Relaxed crystal structures

TiCoB (Pmma), relaxed in r2SCAN:
{"group": "Pmma", "cell": {"a": 10.209, "b": 3.041, "c": 5.947}, "sites": [["Ti", "2f", 0.25, 0.5, 0.141], ["Ti", "4j", 0.045, 0.5, 0.7601], ["Co", "2e", 0.25, 0, 0.7974], ["Co", "4i", 0.1263, 0, 0.4234], ["B", "4i", 0.0834, 0, 0.0466], ["B", "2f", 0.25, 0.5, 0.5492]]}

TiCoB (Pmma), no spin, relaxed in r2SCAN:
{"group": "Pmma", "cell": {"a": 10.037, "b": 3.129, "c": 5.801}, "sites": [["Ti", "2f", 0.25, 0.5, 0.1377], ["Ti", "4j", 0.0432, 0.5, 0.7592], ["Co", "2e", 0.25, 0, 0.79], ["Co", "4i", 0.1288, 0, 0.4249], ["B", "4i", 0.0857, 0, 0.0479], ["B", "2f", 0.25, 0.5, 0.5497]]}

NbCoB (P-62m), no spin, relaxed in r2SCAN:
{"group": "P-62m", "cell": {"a": 5.822, "c": 3.323}, "sites": [["Nb", "3g", 0.5864, 0, 0.5], ["Co", "3f", 0.2384, 0, 0], ["B", "2c", "1/3", "2/3", 0], ["B", "1b", 0, 0, 0.5]]}
